Hexagonal Ca3BSbO3 from first principles

This crystal was modelled from Sr3BSbO3 (P63/mmc; itself a constructed crystal) by replacing Sr by Ca.

Method
Our DFT code relaxed the cell in r2SCAN, with our DFT code's soft PAW datasets, plane waves to 500 eV, Gaussian smearing of 0.02 eV. That geometry also served for the hybrid HSE06 (our DFT code).

Computing times, on virtual CPUs of a shared AMD EPYC server
Method | k-points | One run
r2SCAN (our DFT code) | 5×5×2 | 54 s on 1 CPU
mBJ (VASP) | 5×5×2 | not given
TASK (GPAW) | 5×5×2 | not given
HSE06 (our DFT code) | 3×3×1 | 45 s on 1 CPU
r2SCAN0+SOC (our DFT code) | 3×3×1 | 2.5 min on 4 CPUs
One run is the wall time to compute the 16-atom cell from scratch, at fixed geometry with those k-points, plus any analysis of its bands, orbitals and charges, which differs between methods.

Spin-orbit coupling is left out of the properties listed below, though the crystal holds Sb. For the thermal conductivity, force constants were fitted to randomly displaced supercells, with k-meshes of their own, for the phonons' Boltzmann equation with three-phonon, four-phonon and isotope scattering. The crystal is perfect, ordered and at its 0 K volume, and conduction and scattering by electrons are left out. With r2SCAN or PBEsol, half of about 90 measured crystals came within a fifth and nine in ten within a factor of 2, not counting the softest and most anharmonic, for which no value is given. Heat that tunnels between modes is added, by Wigner's formula. Where vibrations are sensitive to thermal motion, as here, PBEsol has typically come out a sixth too low.

Structure
The crystal is hexagonal (P63/mmc). Its primitive cell in fractional coordinates:
a, b, c = 5.132, 5.132, 12.782 Å; α, β, γ = 90°, 90°, 120°
B 0.3333 0.6667 0.25
B 0.6667 0.3333 0.75
O 0.4879 0.9758 0.25
O 0.5121 0.0242 0.75
O 0.5121 0.4879 0.75
O 0.4879 0.5121 0.25
O 0.0242 0.5121 0.25
O 0.9758 0.4879 0.75
Ca 0 0 0.25
Ca 0 0 0.75
Ca 0.3333 0.6667 0.6135
Ca 0.6667 0.3333 0.3865
Ca 0.6667 0.3333 0.1135
Ca 0.3333 0.6667 0.8865
Sb 0 0 0
Sb 0 0 0.5

Stability
At 0 K, r2SCAN finds no imaginary vibration at the zone centre, though the machine-learned potential PET-OMat-S finds a vibration that is very soft or unstable.

Properties
Band gap (eV): r2SCAN gives 2.55, HSE06 gives 2.90
Formation energy (eV/atom): r2SCAN gives −2.602
Volume per atom (Å³): r2SCAN gives 18.22
Mean lattice thermal conductivity at 300 K (W/(m K)): r2SCAN gives 2.81

In r2SCAN the gap is indirect; the valence edge is mainly Sb p.